Relaxed point defects in La2AgIn8 (P4/mmm)

Each is one defect in a periodic cell, named by the atoms that it adds and removes. Nearby atoms may have rearranged, and its site needn't be the most stable one. Unless it was free, the lattice is the bulk crystal's, which may come from another functional.

One interstitial S atom (Ag6In48La12S), relaxed in r2SCAN with the lattice free:
67
Lattice="0 14.6165 0 -9.8305 -14.6166 0 -14.7458 -14.6165 12.2122" pbc="T T T"
Ag -5.014 -4.875 0.007
Ag -5.019 -0.037 0.04
Ag -5.019 4.904 0.04
Ag -0.099 9.742 0.004
In -9.856 -12.183 1.419
In -9.921 -7.344 1.546
In -7.469 -4.875 1.521
In -9.921 -2.405 1.546
In -2.559 -0.153 1.515
In -5.034 2.434 1.481
In -2.559 5.021 1.515
In -2.561 9.742 1.522
In -7.47 -9.652 1.555
In -5.009 -2.395 1.606
In -7.47 -0.098 1.555
In -5.009 7.263 1.606
In -12.307 -12.183 3.105
In -7.504 2.434 3.288
In -12.39 -7.288 3.665
In -7.459 -7.334 3.692
La -9.919 -4.875 3.743
In -12.39 -2.461 3.665
In -7.459 -2.416 3.692
La -5.029 -4.875 3.767
La -9.956 -9.83 3.859
La -9.956 0.081 3.859
La -4.969 0.252 4.015
La -4.969 4.615 4.015
In -14.859 -17.1 6.112
S -14.664 -12.183 6.112
In -11.779 -12.183 6.112
In -12.322 -9.115 6.112
In -14.859 -7.266 6.112
In -9.863 -7.224 6.112
In -12.372 -4.875 6.112
In -7.486 -4.875 6.112
In -9.863 -2.526 6.112
In -12.322 -0.634 6.112
In -7.498 -0.472 6.112
In -8.619 2.434 6.112
In -7.498 5.339 6.112
La -14.8 -14.364 8.208
La -14.8 -10.001 8.208
La -19.787 -14.536 8.364
La -19.787 -9.83 8.364
La -19.749 -19.491 8.48
In -17.29 -17.032 8.531
In -17.29 -7.334 8.531
La -14.859 -4.875 8.456
In -12.39 -7.288 8.558
In -12.39 -2.461 8.558
In -17.335 -12.183 8.935
In -12.307 -12.183 9.118
In -14.84 -7.354 10.617
In -14.84 -2.395 10.617
In -22.22 -24.212 10.708
In -19.751 -21.961 10.677
In -22.222 -19.491 10.701
In -19.751 -17.021 10.677
In -22.22 -14.77 10.708
In -17.3 -14.714 10.668
In -14.865 -12.183 10.742
In -17.3 -9.652 10.668
In -17.3 -4.875 10.702
In -19.686 -12.183 10.804
Ag -14.85 -14.653 12.183
Ag -14.85 -9.713 12.183
